Relaxed structures from a DFT study of a Si dangling bond (backed by two O and one Si) near the interface of SiO2 on Si(001) (model 2)

They can include metastable forms and reference structures, such as a clean host or a free molecule. Learned potentials proposed many of the starting structures, and made any amorphous part.

A reaction's end (H8NO84Si167, net moment 1 μB), relaxed in r2SCAN:
260
Lattice="12.1738 0 0 0 12.1738 0 0.0833 -0.0539 29.9199" pbc="T T T"
H 12.139 8.189 0.062
Si 9.083 6.958 0.211
Si 7.043 10.756 0.546
Si 4.124 5.256 0.67
O 7.865 7.94 0.667
Si 0.949 0.415 0.822
O 8.621 5.581 0.927
H 3.542 1.239 1.117
Si 10.077 3.016 1.094
O 3.879 6.807 1.061
Si 11.179 7.763 1.096
O 2.058 11.429 1.147
Si 4.927 1.768 1.222
Si 0.04 4.106 1.225
Si 10.923 11.651 1.263
Si 7.33 8.849 1.944
O 3 9.107 1.889
Si 6.16 0.061 2.217
Si 8.749 4.599 2.233
Si 1.148 2.342 2.302
Si 4.752 3.766 2.373
Si 3.554 7.657 2.419
Si 9.935 1.158 2.486
Si 12.069 6.076 2.469
Si 11.007 9.662 2.47
Si 2.527 10.571 2.459
Si 6.753 4.28 3.538
Si 5.601 8.007 3.511
Si 7.943 0.668 3.64
Si 9.045 9.194 3.625
Si 4.367 11.503 3.62
Si 2.972 3.011 3.685
Si 1.81 6.683 3.71
Si 10.287 5.465 3.825
Si 0.65 10.229 3.833
Si 11.661 1.819 3.88
Si 6.143 6.132 4.902
Si 3.692 1.17 4.981
Si 7.322 2.484 4.995
Si 4.952 9.72 5.021
Si 8.505 10.999 5.022
Si 2.406 4.844 5.057
Si 9.652 7.355 5.05
Si 0.062 12.113 5.135
Si 10.986 3.662 5.163
Si 1.235 8.436 5.174
Si 4.305 5.485 6.315
Si 1.909 0.569 6.425
Si 5.501 1.835 6.356
Si 9.126 3.038 6.432
Si 7.87 6.708 6.411
Si 11.514 7.892 6.439
Si 3.117 9.099 6.41
Si 6.718 10.365 6.411
Si 10.349 11.545 6.409
Si 0.631 4.275 6.492
Si 6.11 0.017 7.745
Si 4.896 3.664 7.723
Si 9.752 1.197 7.77
Si 1.265 2.404 7.779
Si 8.514 4.878 7.771
Si 12.156 6.093 7.825
Si 3.693 7.277 7.753
Si 7.293 8.536 7.775
Si 10.951 9.733 7.788
Si 2.497 10.925 7.782
Si 7.934 0.588 9.12
Si 11.599 1.78 9.126
Si 3.083 3.043 9.124
Si 6.702 4.253 9.133
Si 1.846 6.719 9.129
Si 5.479 7.922 9.14
Si 9.122 9.125 9.132
Si 0.635 10.337 9.122
Si 4.307 11.576 9.129
Si 10.332 5.464 9.162
Si 3.683 1.208 10.502
Si 7.301 2.393 10.476
Si 10.956 3.6 10.472
Si 2.457 4.879 10.466
Si 6.114 6.104 10.483
Si 9.74 7.321 10.497
Si 1.239 8.539 10.515
Si 4.885 9.761 10.501
Si 8.54 10.95 10.501
Si 0.036 12.137 10.521
Si 9.13 2.96 11.825
Si 0.614 4.251 11.793
Si 4.29 5.488 11.825
Si 1.877 0.568 11.885
Si 5.498 1.795 11.88
Si 7.925 6.736 11.859
Si 11.557 7.943 11.862
Si 3.059 9.189 11.875
Si 6.711 10.372 11.855
Si 10.377 11.507 11.881
Si 1.262 2.444 13.146
Si 8.514 4.829 13.096
Si 12.137 6.071 13.134
Si 9.723 1.135 13.227
Si 4.914 3.662 13.187
Si 3.707 7.34 13.152
Si 7.366 8.603 13.233
Si 10.99 9.725 13.333
Si 6.05 12.13 13.279
Si 2.45 10.945 13.361
Si 1.818 6.735 14.38
Si 11.614 1.798 14.46
Si 3.089 3.044 14.51
Si 6.756 4.273 14.532
Si 10.283 5.431 14.468
Si 5.535 7.963 14.529
Si 7.884 0.512 14.622
Si 9.147 9.168 14.721
Si 0.612 10.349 14.769
Si 4.288 11.498 14.768
Si 2.549 4.985 15.708
Si 10.987 3.609 15.781
Si 6.366 6.201 15.829
Si 7.417 2.454 15.857
Si 9.416 7.112 15.879
Si 12.157 0.142 16.024
Si 3.673 1.284 15.964
Si 1.176 8.348 15.963
Si 4.888 9.568 16.148
Si 8.491 10.973 16.194
O 7.882 6.652 16.442
Si 0.61 4.503 16.971
Si 4.234 6.027 17.049
Si 11.502 7.308 17.126
Si 5.575 1.991 17.185
Si 9.37 2.619 17.193
Si 10.112 0.275 17.263
Si 1.799 0.91 17.346
Si 3.221 8.224 17.286
O 12.129 5.876 17.629
Si 6.764 9.935 17.623
O 5.318 3.32 18.088
O 6.056 0.838 18.214
H 2.163 11.961 18.246
Si 1.452 2.994 18.512
O 11.352 8.173 18.488
O 9.181 3.428 18.639
Si 4.266 4.381 18.712
O 2.992 8.553 18.883
O 2.886 3.586 19.037
Si 6.021 11.628 19.031
O 9.852 10.177 19.255
O 8.864 7.804 19.354
Si 7.289 8.314 19.41
Si 10.479 11.66 19.425
O 6.327 6.98 19.452
Si 10.239 8.645 19.541
O 4.523 11.432 19.622
O 0.473 2.901 19.803
O 12.05 11.66 19.88
O 4.864 4.884 20.129
Si 8.928 3.276 20.236
O 7.054 11.787 20.287
O 7.893 2.059 20.465
Si 2.959 8.335 20.488
Si 5.392 6.326 20.626
O 9.646 0.138 20.659
O 2.323 0.034 20.816
O 4.094 7.257 20.935
O 1.464 7.91 20.943
N 6.925 9.063 20.896
Si 8.126 0.567 21.023
O 10.318 2.928 20.98
O 8.267 4.558 20.98
O 10.979 8.621 20.969
Si 3.657 11.284 20.974
H 7.131 10.027 21.09
Si 11.9 2.742 21.217
O 3.26 9.743 21.205
Si 0.748 12.091 21.19
Si 12.214 7.888 21.714
H 6.909 8.505 21.739
O 0.143 1.29 21.789
O 11.752 6.343 21.789
O 6.305 6.004 21.944
O 4.561 11.732 22.23
O 0.162 3.828 22.315
Si 7.355 4.81 22.312
O 0.67 10.955 22.309
H 7.944 0.463 22.474
O 6.623 3.421 22.752
Si 12.037 5.272 22.95
O 0.118 8.604 23.179
O 8.258 5.251 23.591
Si 12.236 10.179 23.57
O 1.171 5.787 23.724
H 3.215 8.007 23.678
Si 4.604 0.022 23.771
O 4.981 1.587 23.753
O 10.727 10.731 23.797
O 10.831 5.298 24.009
Si 6.135 2.648 24.094
O 3.148 11.925 24.426
Si 9.44 4.798 24.612
O 5.719 11.405 24.62
O 9.553 3.182 24.719
O 7.344 1.848 24.836
O 8.216 10.651 24.762
O 6.339 8.886 24.947
O 0.982 10.466 24.88
O 3.255 5.212 25.022
O 5.62 6.365 24.957
Si 9.739 11.097 25.026
O 5.517 3.755 25.086
O 9.684 0.541 25.224
Si 1.671 5.407 25.196
Si 6.737 10.402 25.347
Si 8.851 1.918 25.439
Si 4.764 5.104 25.503
Si 2.398 10.979 25.494
O 0.988 3.984 25.616
Si 6.064 7.611 25.885
O 3.342 9.724 25.889
O 9.225 5.464 26.076
O 1.303 6.628 26.201
O 10.307 10.183 26.231
O 2.927 2.458 26.564
O 7.4 7.254 26.721
O 0.462 1.563 26.822
Si 1.392 2.916 26.774
O 4.877 7.921 26.938
O 2.154 11.756 26.886
O 8.796 2.236 27.021
O 6.683 10.545 26.978
O 4.753 5.171 27.12
H 3.638 2.658 27.183
Si 8.299 6.032 27.276
Si 3.75 9.01 27.293
O 12.032 8.509 27.496
Si 1.109 7.44 27.591
Si 11.136 9.879 27.575
Si 0.91 0.236 27.675
O 7.326 4.821 27.764
O 2.441 8.31 27.932
O 12.01 11.218 27.853
O 5.449 2.926 28.082
O 1.157 3.699 28.153
Si 5.791 4.518 28.157
O 5.525 0.304 28.265
O 4.434 10.065 28.328
Si 5.851 10.876 28.361
O 9.295 0.156 28.497
Si 8.895 1.726 28.536
O 9.171 6.602 28.522
O 0.938 6.288 28.736
O 10.016 9.789 28.768
Si 5.882 1.684 29.044
O 1.284 0.747 29.17
O 7.476 1.833 29.297
Si 1.327 4.796 29.304
O 9.899 2.651 29.402
O 5.51 5.135 29.615
Si 9.406 11.099 29.589
O 2.9 4.729 29.752

A reaction's end (H8NO84Si167, net moment 1 μB), relaxed in HSE06:
260
Lattice="12.1738 0 0 0 12.1738 0 0.0833 -0.0539 29.9199" pbc="T T T"
H 12.09 8.155 0.066
Si 9.047 6.939 0.236
Si 7.035 10.744 0.563
Si 4.108 5.25 0.687
O 7.834 7.921 0.69
Si 0.933 0.405 0.845
O 8.594 5.561 0.945
H 3.526 1.226 1.147
Si 10.058 3.008 1.115
O 3.888 6.798 1.087
Si 11.144 7.744 1.116
Si 4.913 1.752 1.242
Si 0.016 4.098 1.243
O 2.045 11.426 1.168
Si 10.914 11.637 1.288
O 2.987 9.098 1.901
Si 7.313 8.838 1.966
Si 6.151 0.048 2.233
Si 1.133 2.336 2.312
Si 8.736 4.587 2.257
Si 4.743 3.754 2.382
Si 3.544 7.653 2.436
Si 9.923 1.147 2.5
Si 12.048 6.066 2.487
Si 10.992 9.647 2.486
Si 2.514 10.559 2.473
Si 5.588 8.005 3.528
Si 6.74 4.268 3.552
Si 9.03 9.186 3.639
Si 4.355 11.493 3.63
Si 7.932 0.658 3.652
Si 2.96 3.002 3.69
Si 1.796 6.675 3.718
Si 10.27 5.457 3.841
Si 0.637 10.216 3.844
Si 11.649 1.812 3.889
Si 6.13 6.124 4.906
Si 3.68 1.162 4.985
Si 7.308 2.475 5.003
Si 4.94 9.715 5.033
Si 8.492 10.992 5.031
Si 2.392 4.834 5.059
Si 9.638 7.348 5.06
Si 0.049 12.103 5.14
Si 10.971 3.653 5.172
Si 1.222 8.426 5.184
Si 4.291 5.476 6.315
Si 1.896 0.56 6.425
Si 5.487 1.827 6.36
Si 9.112 3.028 6.436
Si 7.856 6.698 6.414
Si 11.501 7.883 6.445
Si 3.104 9.091 6.414
Si 6.706 10.359 6.416
Si 10.336 11.536 6.413
Si 0.619 4.267 6.495
Si 6.096 0.009 7.746
Si 4.882 3.658 7.723
Si 9.74 1.189 7.769
Si 1.254 2.393 7.775
Si 8.502 4.867 7.771
Si 12.144 6.085 7.824
Si 3.681 7.266 7.75
Si 7.279 8.527 7.773
Si 10.938 9.724 7.786
Si 2.483 10.917 7.78
Si 7.922 0.577 9.115
Si 11.587 1.773 9.121
Si 3.071 3.034 9.12
Si 6.689 4.244 9.13
Si 1.836 6.71 9.125
Si 5.464 7.913 9.135
Si 9.108 9.115 9.126
Si 0.622 10.328 9.115
Si 4.293 11.568 9.124
Si 10.32 5.454 9.159
Si 3.671 1.199 10.492
Si 7.288 2.381 10.464
Si 10.945 3.594 10.464
Si 2.447 4.869 10.457
Si 6.099 6.096 10.474
Si 9.727 7.312 10.488
Si 1.226 8.534 10.505
Si 4.871 9.752 10.487
Si 8.527 10.94 10.488
Si 12.196 12.127 10.509
Si 9.118 2.95 11.806
Si 0.604 4.246 11.783
Si 4.278 5.478 11.814
Si 7.911 6.726 11.846
Si 11.544 7.936 11.848
Si 6.696 10.361 11.838
Si 1.863 0.553 11.867
Si 5.487 1.786 11.867
Si 3.046 9.182 11.857
Si 10.363 11.497 11.86
Si 1.256 2.432 13.12
Si 8.502 4.814 13.073
Si 12.115 6.066 13.117
Si 3.694 7.331 13.132
Si 9.711 1.125 13.198
Si 4.91 3.659 13.172
Si 7.352 8.599 13.212
Si 10.982 9.715 13.313
Si 2.434 10.934 13.337
Si 6.037 12.114 13.26
Si 11.601 1.79 14.425
Si 10.262 5.423 14.444
Si 1.802 6.729 14.356
Si 3.084 3.029 14.482
Si 6.745 4.273 14.515
Si 5.524 7.938 14.5
Si 7.874 0.508 14.591
Si 9.147 9.139 14.69
Si 0.605 10.334 14.749
Si 4.27 11.487 14.744
Si 10.956 3.593 15.744
Si 2.521 4.965 15.665
Si 7.402 2.442 15.825
Si 6.355 6.197 15.809
Si 3.665 1.272 15.941
Si 9.399 7.094 15.856
Si 1.164 8.337 15.948
Si 12.159 0.137 15.982
Si 4.857 9.545 16.102
Si 8.515 10.968 16.136
O 7.859 6.671 16.462
Si 0.582 4.489 16.912
Si 4.217 6.012 16.976
Si 9.35 2.6 17.148
Si 11.477 7.283 17.071
Si 10.112 0.276 17.212
Si 5.564 1.99 17.156
Si 3.211 8.191 17.245
Si 1.787 0.919 17.315
Si 6.744 9.97 17.534
O 12.107 5.858 17.575
O 5.299 3.313 18.064
O 6.053 0.859 18.227
H 2.147 11.985 18.235
Si 1.433 3.008 18.464
O 11.297 8.09 18.476
O 9.151 3.387 18.611
Si 4.241 4.386 18.645
O 2.995 8.485 18.866
O 2.865 3.604 18.993
Si 6.03 11.64 18.996
O 9.893 10.175 19.215
Si 7.274 8.307 19.254
Si 10.502 11.671 19.369
O 6.274 7.052 19.462
O 8.824 7.882 19.507
Si 10.267 8.655 19.539
O 4.562 11.405 19.642
O 0.473 2.93 19.773
O 12.062 11.679 19.855
O 4.835 4.895 20.075
Si 8.923 3.238 20.201
O 7.084 11.714 20.267
O 7.889 2.021 20.46
Si 2.954 8.312 20.464
O 9.656 0.107 20.62
Si 5.373 6.297 20.613
O 2.328 0.014 20.808
O 10.315 2.895 20.939
Si 8.148 0.534 21
O 8.264 4.517 20.956
O 4.133 7.288 20.966
O 1.477 7.899 20.962
O 11.007 8.642 20.962
N 6.954 9.09 20.969
H 7.18 10.095 20.97
Si 3.655 11.278 20.969
Si 11.901 2.76 21.178
O 3.303 9.719 21.167
Si 0.746 12.107 21.17
H 5.98 9.016 21.265
Si 12.224 7.899 21.729
H 7.511 8.608 21.674
O 0.17 1.318 21.756
O 11.732 6.371 21.817
O 6.325 5.983 21.896
O 4.556 11.681 22.24
O 0.124 3.85 22.284
Si 7.363 4.777 22.29
O 0.643 10.983 22.297
H 7.961 0.396 22.446
O 6.613 3.408 22.736
Si 12.014 5.276 22.957
O 0.128 8.636 23.176
O 8.257 5.234 23.563
Si 12.229 10.209 23.567
O 4.993 1.561 23.72
O 1.147 5.775 23.735
Si 4.61 0.003 23.776
O 10.713 10.734 23.801
O 10.808 5.292 24.014
Si 6.119 2.644 24.082
O 3.163 11.926 24.442
Si 9.419 4.795 24.62
O 5.733 11.381 24.604
O 9.532 3.183 24.738
O 7.327 1.867 24.839
O 8.213 10.62 24.769
O 6.336 8.869 24.949
O 0.981 10.504 24.863
O 5.465 3.75 25.04
O 3.228 5.236 25.028
O 5.601 6.357 24.951
Si 9.729 11.094 25.037
O 9.649 0.536 25.213
Si 1.644 5.408 25.212
Si 6.734 10.383 25.363
Si 8.831 1.918 25.454
Si 4.737 5.099 25.496
Si 2.389 10.993 25.506
O 0.971 3.985 25.634
Si 6.04 7.596 25.89
O 3.31 9.725 25.897
O 9.182 5.473 26.07
O 1.265 6.63 26.205
O 10.308 10.19 26.236
O 2.911 2.476 26.559
O 7.364 7.238 26.735
O 0.45 1.568 26.849
Si 1.377 2.92 26.794
O 4.841 7.912 26.917
O 2.139 11.773 26.889
O 8.784 2.213 27.033
O 6.665 10.536 26.983
O 4.745 5.149 27.107
H 3.612 2.618 27.201
Si 8.265 6.02 27.293
Si 3.726 9.004 27.295
O 12.017 8.513 27.504
Si 1.084 7.436 27.601
Si 11.125 9.882 27.589
Si 0.898 0.239 27.696
O 7.297 4.802 27.761
O 2.421 8.301 27.928
O 12.005 11.215 27.853
O 5.418 2.907 28.093
O 1.156 3.703 28.169
Si 5.765 4.496 28.161
O 5.506 0.285 28.277
O 4.428 10.044 28.326
Si 5.841 10.862 28.379
O 9.284 0.155 28.527
O 9.129 6.584 28.541
Si 8.876 1.72 28.557
O 0.916 6.284 28.738
O 10.004 9.797 28.771
Si 5.855 1.665 29.059
O 1.269 0.732 29.19
O 7.448 1.822 29.293
Si 1.304 4.798 29.327
O 9.865 2.652 29.422
O 5.475 5.121 29.608
Si 9.396 11.096 29.613
O 2.869 4.745 29.785

A reaction's end (H8NO84Si167, net moment 1 μB), relaxed in HSE06:
260
Lattice="12.1738 0 0 0 12.1738 0 0.0833 -0.0539 29.9199" pbc="T T T"
H 12.108 8.165 0.072
Si 9.053 6.935 0.227
Si 7.028 10.735 0.567
Si 4.114 5.251 0.681
O 7.842 7.914 0.695
Si 0.928 0.4 0.852
O 8.61 5.56 0.95
Si 10.061 3.001 1.127
O 3.913 6.803 1.081
Si 11.152 7.743 1.108
H 3.527 1.223 1.183
Si 0.019 4.089 1.244
O 2.051 11.428 1.164
Si 4.915 1.75 1.251
Si 10.911 11.631 1.296
O 3.001 9.101 1.898
Si 7.32 8.834 1.965
Si 6.16 0.048 2.232
Si 1.139 2.333 2.314
Si 8.745 4.588 2.26
Si 4.752 3.759 2.379
Si 3.558 7.654 2.426
Si 9.932 1.143 2.513
Si 12.057 6.065 2.478
Si 11 9.64 2.487
Si 2.525 10.562 2.465
Si 6.748 4.27 3.549
Si 5.598 8.005 3.525
Si 9.038 9.184 3.636
Si 4.366 11.494 3.624
Si 7.939 0.658 3.654
Si 2.97 3.005 3.683
Si 1.807 6.677 3.703
Si 10.283 5.46 3.838
Si 0.649 10.219 3.834
Si 11.66 1.814 3.892
Si 6.144 6.127 4.902
Si 3.695 1.165 4.975
Si 7.321 2.478 5
Si 2.406 4.84 5.048
Si 4.955 9.718 5.027
Si 8.505 10.992 5.027
Si 9.651 7.352 5.054
Si 0.066 12.104 5.133
Si 10.987 3.658 5.168
Si 1.242 8.43 5.168
Si 4.306 5.481 6.304
Si 1.915 0.564 6.412
Si 5.501 1.831 6.351
Si 9.128 3.034 6.428
Si 7.869 6.704 6.408
Si 11.52 7.894 6.426
Si 3.121 9.095 6.403
Si 6.72 10.362 6.411
Si 10.352 11.539 6.402
Si 0.636 4.276 6.484
Si 6.113 0.016 7.737
Si 4.899 3.663 7.709
Si 3.702 7.273 7.739
Si 9.758 1.192 7.755
Si 1.274 2.401 7.759
Si 8.519 4.875 7.76
Si 12.167 6.101 7.804
Si 7.297 8.532 7.767
Si 10.96 9.732 7.775
Si 2.506 10.923 7.766
Si 7.94 0.589 9.101
Si 11.61 1.776 9.099
Si 3.088 3.04 9.104
Si 6.705 4.254 9.114
Si 10.345 5.477 9.13
Si 1.857 6.719 9.108
Si 5.484 7.92 9.126
Si 9.129 9.125 9.113
Si 0.646 10.336 9.1
Si 4.312 11.574 9.114
Si 7.307 2.396 10.45
Si 10.982 3.614 10.416
Si 2.469 4.879 10.439
Si 3.689 1.208 10.479
Si 6.124 6.104 10.463
Si 9.751 7.325 10.472
Si 1.256 8.541 10.487
Si 4.894 9.761 10.481
Si 8.548 10.952 10.474
Si 0.052 12.135 10.494
Si 9.155 3.001 11.75
Si 0.629 4.244 11.755
Si 4.3 5.482 11.798
Si 7.934 6.748 11.833
Si 11.575 7.944 11.823
Si 6.719 10.378 11.826
Si 10.388 11.513 11.841
Si 1.889 0.561 11.863
Si 5.504 1.793 11.852
Si 3.071 9.187 11.852
Si 9.766 1.192 13.125
Si 1.283 2.443 13.115
Si 8.531 4.84 13.053
Si 12.145 6.063 13.082
Si 3.717 7.333 13.118
Si 4.925 3.658 13.158
Si 7.371 8.614 13.203
Si 6.063 12.133 13.249
Si 11.006 9.729 13.286
Si 2.471 10.94 13.339
Si 1.825 6.705 14.325
Si 11.626 1.813 14.415
Si 10.295 5.45 14.424
Si 7.933 0.61 14.491
Si 3.112 3.021 14.485
Si 6.773 4.282 14.484
Si 5.544 7.953 14.495
Si 9.161 9.177 14.673
Si 0.621 10.344 14.73
Si 4.312 11.482 14.757
Si 10.992 3.624 15.734
Si 2.558 4.964 15.667
Si 7.436 2.479 15.813
Si 6.379 6.196 15.781
Si 9.414 7.122 15.847
Si 1.134 8.306 15.887
Si 12.197 0.159 15.969
Si 3.711 1.268 15.952
Si 8.665 11.14 15.965
Si 4.819 9.503 16.113
O 7.888 6.649 16.392
Si 0.615 4.494 16.93
Si 4.261 5.97 17.004
Si 11.491 7.287 17.084
Si 10.172 0.333 17.216
Si 5.632 1.944 17.17
Si 9.379 2.651 17.154
Si 3.136 8.125 17.211
Si 1.821 0.91 17.309
O 12.12 5.858 17.578
O 6.218 0.716 18.064
Si 6.14 9.591 18.114
O 5.335 3.211 18.151
H 2.143 11.957 18.219
O 11.384 8.154 18.443
Si 1.442 2.98 18.476
O 9.136 3.444 18.6
Si 4.283 4.324 18.688
O 2.765 8.337 18.798
H 4.988 9.11 18.943
O 2.878 3.571 18.977
Si 5.974 11.669 19.088
O 9.897 10.165 19.163
O 8.931 7.779 19.346
Si 10.487 11.653 19.368
Si 10.289 8.646 19.502
O 6.463 6.824 19.614
Si 7.358 8.195 19.59
O 4.483 11.851 19.7
O 0.474 2.878 19.773
O 12.041 11.678 19.87
O 4.794 4.865 20.12
Si 8.889 3.279 20.197
O 7.039 11.759 20.319
O 7.891 2.034 20.419
Si 2.941 8.316 20.407
O 9.634 0.117 20.588
Si 5.369 6.265 20.676
O 2.253 0.094 20.884
O 10.297 2.968 20.915
O 4.119 7.289 20.881
O 11.045 8.663 20.92
O 3.281 9.803 20.908
Si 8.136 0.553 21
O 8.2 4.525 20.979
Si 3.602 11.374 20.959
O 1.511 7.925 21.053
N 7.164 8.933 21.104
Si 11.871 2.768 21.174
H 7.156 9.928 21.237
Si 0.679 12.121 21.211
Si 12.222 7.917 21.736
O 12.229 1.318 21.785
O 11.724 6.386 21.815
O 6.188 5.879 22.035
H 7.079 8.414 21.963
O 0.137 3.866 22.255
Si 7.307 4.733 22.331
O 0.597 10.989 22.332
O 4.456 11.613 22.302
H 8.005 0.474 22.457
O 6.635 3.317 22.76
Si 11.996 5.28 22.944
O 0.075 8.633 23.199
O 8.214 5.196 23.596
Si 12.188 10.201 23.594
O 4.964 1.522 23.747
Si 4.559 -0.032 23.812
O 1.117 5.771 23.751
O 10.678 10.735 23.834
O 10.78 5.255 23.988
Si 6.099 2.594 24.106
O 3.117 11.927 24.505
Si 9.399 4.769 24.62
O 5.678 11.358 24.656
O 9.506 3.158 24.758
O 8.177 10.623 24.801
O 7.292 1.83 24.902
O 0.942 10.481 24.897
O 5.441 3.729 25.033
O 3.203 5.216 25.043
O 5.579 6.341 24.973
O 6.312 8.852 24.979
Si 9.694 11.082 25.065
Si 1.62 5.395 25.22
O 9.629 0.521 25.266
Si 6.702 10.366 25.383
Si 8.806 1.9 25.484
Si 4.717 5.077 25.495
Si 2.351 10.966 25.54
O 0.948 3.973 25.651
Si 6.02 7.577 25.909
O 3.278 9.698 25.925
O 9.187 5.46 26.075
O 1.248 6.616 26.22
O 10.271 10.168 26.264
O 2.891 2.434 26.556
Si 1.365 2.9 26.796
O 7.349 7.218 26.751
O 0.43 1.554 26.86
O 4.827 7.89 26.948
O 2.106 11.733 26.934
O 6.647 10.511 27.01
O 8.772 2.216 27.063
O 4.73 5.115 27.11
H 3.603 2.607 27.177
Si 8.263 6.003 27.288
Si 3.708 8.98 27.318
O 12.002 8.504 27.525
Si 1.067 7.423 27.612
Si 11.102 9.868 27.604
Si 0.866 0.226 27.711
O 7.298 4.783 27.764
O 11.964 11.211 27.884
O 2.405 8.275 27.96
O 5.424 2.885 28.097
O 1.173 3.681 28.18
Si 5.765 4.476 28.154
O 5.488 0.264 28.303
O 4.408 10.023 28.353
Si 5.819 10.841 28.391
O 9.28 0.146 28.546
O 9.128 6.571 28.54
Si 8.867 1.709 28.576
O 0.89 6.266 28.749
O 9.99 9.777 28.8
Si 5.85 1.649 29.066
O 1.24 0.735 29.202
O 7.441 1.796 29.322
Si 1.301 4.786 29.325
O 9.856 2.642 29.443
O 5.477 5.104 29.603
Si 9.388 11.085 29.625
O 2.862 4.752 29.804
